Relaxed point defects in RbGaSi2S6 (P1)

Each is one defect in a periodic cell, named by the atoms that it adds and removes. Nearby atoms may have rearranged, and its site needn't be the most stable one. Unless it was free, the lattice is the bulk crystal's, which may come from another functional.

P in place of one S atom (Ga5PRb5S29Si10, charge +1), loosely relaxed in r2SCAN:
50
Lattice="-7.5316 -1.2027 6.2165 -6.3268 7.3729 -6.0004 -4.0157 -12.13 -0.0671" pbc="T T T"
S -8.512 3.054 -5.052
Si -8.386 -1.188 -4.808
S -10.358 -1.743 -4.351
S -5.27 4.293 -4.343
S -7.367 0.204 -3.51
S -8.575 6.144 -3.502
Si -7.514 -4.533 -3.385
Si -8.492 2.009 -3.168
S -9.388 -4.854 -2.604
S -4.02 1.32 -2.593
S -6.311 -2.89 -2.53
S -10.413 1.438 -2.524
Ga -10.352 -2.785 -2.328
Ga -5.169 3.259 -2.307
Ga -11.568 3.37 -2.242
S -12.477 -3.214 -1.615
S -7.347 2.937 -1.649
S -9.392 -1.511 -0.687
S -3.397 -1.49 -0.679
S -8.39 -7.594 -0.63
S -10.774 4.616 -0.459
Rb -11.572 -6.153 0.042
Rb -5.193 -6.2 0.027
Rb -12.692 -0.02 0.057
Rb -6.389 0.089 0.069
S -7.305 -10.414 1.024
S -8.408 -4.354 1
S -9.625 1.693 1.078
Si -8.462 -8.609 1.222
Si -9.469 -2.487 1.184
Si -3.361 -2.541 1.178
Si -10.821 3.455 1.31
P -14.364 -4.096 1.527
S -11.461 -2.815 1.727
S -10.44 -8.995 1.813
S -5.341 -2.912 1.75
S -7.385 -7.276 2.558
S -8.46 -1.164 2.573
S -13.779 -7.424 2.694
Si -7.313 -11.515 2.87
Si -8.467 -5.435 2.866
Si -9.622 0.634 2.955
S -10.439 -5.925 3.489
S -9.215 -12.03 3.609
Ga -11.402 -3.918 3.693
Ga -10.372 -10.095 3.812
S -12.535 -10.543 4.428
S -7.39 -4.481 4.415
S -9.555 -8.794 5.525
Rb -7.724 -1.391 6.086
